Relaxed structures: Pn-3m SiC2N4(100) on Pnma Ca2Ge(100)

2 cells of SiC2N4(100) on 2 of Ca2Ge(100), with [01-1] along [001]; the film is strained by +2.7% and −4.2% in the plane and −0.8% along its normal. The learned potential PET-MAD placed the film on the substrate, for up to three pairs of terminations. DFT then relaxed up to 6 Å on each side of the interface, with the rest of the substrate held and the rest of the film rigid, and the same atoms of each slab alone.

The interface (24 C, 48 Ca, 24 Ge, 48 N and 12 Si atoms), relaxed in r2SCAN+rVV10:
156
Lattice="0 8.9986 0 -9.6456 0 0 0 0 53.76" pbc="T T F"
Ca -8.441 7.314 6.534
Ca -3.619 7.314 6.534
Ca -8.445 3.648 7.008
Ca -3.622 3.648 7.008
Ge -6.031 5.561 7.63
Ge -1.208 5.561 7.63
Ge -8.44 0.964 8.102
Ge -3.617 0.964 8.102
Ca -6.027 8.479 8.728
Ca -1.205 8.479 8.728
Ca -6.025 2.901 9.614
Ca -1.202 2.901 9.614
Ca -8.438 6.122 9.981
Ca -3.615 6.122 9.981
Ca -8.441 0.69 11.068
Ca -3.618 0.69 11.068
Ge -6.029 8.071 11.722
Ge -1.206 8.071 11.722
Ge -8.44 3.572 11.775
Ge -3.617 3.572 11.775
Ca -6.029 5.186 12.477
Ca -1.206 5.186 12.477
Ca -6.029 1.605 13.512
Ca -1.206 1.605 13.512
Ca -8.44 7.394 13.793
Ca -3.617 7.394 13.793
Ca -8.44 3.813 14.827
Ca -3.617 3.813 14.827
Ge -6.029 5.427 15.529
Ge -1.206 5.427 15.529
Ge -8.44 0.927 15.583
Ge -3.617 0.927 15.583
Ca -6.029 8.312 16.285
Ca -1.206 8.312 16.285
Ca -6.029 2.895 17.319
Ca -1.206 2.895 17.319
Ca -8.44 6.104 17.6
Ca -3.617 6.104 17.6
Ca -8.44 0.687 18.635
Ca -3.617 0.687 18.635
Ge -6.029 8.071 19.337
Ge -1.206 8.071 19.337
Ge -8.44 3.572 19.39
Ge -3.617 3.572 19.39
Ca -6.029 5.186 20.093
Ca -1.206 5.186 20.093
Ca -6.029 1.605 21.127
Ca -1.206 1.605 21.127
Ca -8.44 7.394 21.408
Ca -3.617 7.394 21.408
Ca -8.44 3.813 22.443
Ca -3.617 3.813 22.443
Ge -3.554 0.957 23.142
Ge -6.029 5.427 23.145
Ge -1.206 5.427 23.145
Ge -8.447 0.967 23.37
Ca -5.943 8.347 23.826
Ca -1.312 8.22 24.142
Ca -1.114 2.551 24.7
Ca -6.513 2.926 24.962
Ca -3.449 5.563 25.284
Ge -3.83 2.033 25.672
Ge -6.372 6.136 25.668
Ca -9.269 5.467 26.027
Ca -8.257 8.777 26.512
Ge -1.41 7.619 27.027
Ca -4.488 8.251 27.288
Ge -8.568 2.826 27.606
Ca -5.42 4.177 27.851
Ca -1.703 1.434 27.977
N -6.885 8.04 28.477
C -7.162 6.905 28.822
Ca -2.399 5.668 28.98
N -3.538 3.139 29.168
N -7.373 5.755 29.188
N -4.018 0.724 29.285
C -3.824 1.978 29.308
Si -8.15 4.23 29.445
Ca -6.976 1.108 29.575
Si -3.114 8.469 30.286
N -6.755 3.484 30.404
N -1.555 0.445 30.532
N -9.371 4.521 30.718
C -0.402 0.292 30.834
C -5.807 3.966 31.029
N -8.834 0.146 31.06
C -0.856 4.616 31.11
N -2.044 4.824 31.385
N -4.838 4.409 31.583
C -5.119 0.166 31.948
N -6.324 0.453 31.88
N -3.943 8.95 31.884
Si -3.376 4.605 32.434
Si -7.881 0.16 32.48
N -8.424 1.47 33.39
N -3.094 3.243 33.379
N -3.601 5.969 33.39
N -7.917 7.743 33.379
C -8.174 2.366 34.154
C -3.351 2.37 34.173
C -8.173 6.869 34.173
C -3.351 6.865 34.154
N -3.623 1.481 34.949
N -7.939 3.254 34.931
N -8.446 5.981 34.949
N -3.116 7.753 34.931
Si -3.368 0.113 35.909
Si -8.191 4.612 35.909
N -1.974 0.361 36.848
N -9.584 4.383 36.847
N -6.797 4.86 36.848
N -4.761 8.882 36.847
C -5.784 0.111 37.45
C -0.953 0.117 37.46
C -5.775 4.616 37.46
C -0.961 4.611 37.45
N -6.795 0.35 38.063
N -4.754 4.386 38.063
N -1.973 4.849 38.063
N -9.577 8.886 38.063
Si -8.184 0.111 39.004
Si -3.362 4.61 39.004
N -8.424 1.47 39.977
N -3.094 3.243 39.966
N -3.601 5.969 39.977
N -7.917 7.743 39.966
C -8.174 2.366 40.741
C -3.351 6.865 40.741
C -3.351 2.37 40.76
C -8.173 6.869 40.76
N -3.623 1.481 41.536
N -7.939 3.254 41.518
N -8.446 5.981 41.536
N -3.116 7.753 41.518
Si -3.499 0.095 42.45
Si -8.322 4.594 42.45
N -0.143 4.339 43.245
N -4.966 8.838 43.245
N -2.253 0.259 43.602
N -7.076 4.759 43.602
C -5.906 0.269 43.844
C -1.09 0.345 43.842
C -5.912 4.845 43.842
C -1.083 4.768 43.844
N -9.53 0.356 44.031
N -4.708 4.855 44.031
N -6.855 0.665 44.479
N -2.033 5.165 44.479
Si -8.362 1.258 44.777
Si -3.539 5.757 44.777
N -8.716 2.514 45.697
N -3.893 7.013 45.697
C -7.879 3.222 46.426
C -3.056 7.721 46.426
N -7.241 3.897 47.135
N -2.418 8.397 47.135

The strained slab of Pn-3m SiC2N4(100) alone (24 C, 48 N and 12 Si atoms), relaxed in r2SCAN+rVV10:
84
Lattice="0 8.9986 0 -9.6456 0 0 0 0 33.6" pbc="T T F"
N -3.593 1.186 8.223
C -2.877 2.238 8.45
N -2.239 3.211 8.633
N -7.143 6.769 8.712
C -6.004 7.28 8.738
N -4.936 7.792 8.721
Si -3.849 0.037 9.351
Si -7.899 5.594 9.559
N -9.516 5.528 9.695
N -2.453 8.249 9.987
N -6.993 4.407 10.28
C -0.867 5.177 10.32
C -5.759 4.407 10.391
C -1.339 8.534 10.354
N -4.576 4.367 10.496
N -7.153 0.367 10.622
C -5.95 0.471 10.74
N -0.2 8.738 10.711
N -4.74 0.557 10.765
N -1.827 4.921 10.967
Si -8.478 0.048 11.612
Si -3.336 4.579 11.655
N -8.625 1.41 12.582
N -3.296 3.183 12.571
N -3.803 5.909 12.582
N -8.119 7.682 12.571
C -8.376 2.305 13.346
C -3.553 6.805 13.346
C -3.552 2.31 13.365
C -8.375 6.809 13.365
N -3.825 1.421 14.141
N -8.14 3.194 14.122
N -8.648 5.92 14.141
N -3.318 7.693 14.122
Si -3.57 0.053 15.101
Si -8.393 4.552 15.101
N -2.176 0.3 16.04
N -0.14 4.322 16.039
N -6.999 4.8 16.04
N -4.963 8.822 16.039
C -5.986 0.051 16.642
C -1.163 4.55 16.642
C -1.154 0.057 16.651
C -5.977 4.556 16.651
N -6.997 0.289 17.255
N -4.955 4.326 17.255
N -2.174 4.789 17.255
N -0.133 8.825 17.255
Si -8.386 0.05 18.196
Si -3.563 4.55 18.196
N -8.625 1.41 19.169
N -3.296 3.183 19.158
N -3.803 5.909 19.169
N -8.119 7.682 19.158
C -8.376 2.305 19.933
C -3.553 6.805 19.933
C -3.552 2.31 19.952
C -8.375 6.809 19.952
N -3.825 1.421 20.728
N -8.14 3.194 20.709
N -8.648 5.92 20.728
N -3.318 7.693 20.709
Si -3.701 0.034 21.642
Si -8.523 4.533 21.642
N -0.344 4.279 22.437
N -5.167 8.778 22.437
N -2.455 0.199 22.793
N -7.278 4.698 22.793
C -6.108 0.209 23.036
C -1.291 0.285 23.033
C -1.285 4.708 23.036
C -6.114 4.784 23.033
N -0.086 0.295 23.223
N -4.909 4.794 23.223
N -7.057 0.605 23.671
N -2.234 5.104 23.671
Si -8.563 1.198 23.969
Si -3.74 5.697 23.969
N -8.918 2.453 24.889
N -4.095 6.953 24.889
C -8.08 3.162 25.618
C -3.258 7.661 25.618
N -7.443 3.837 26.327
N -2.62 8.336 26.327
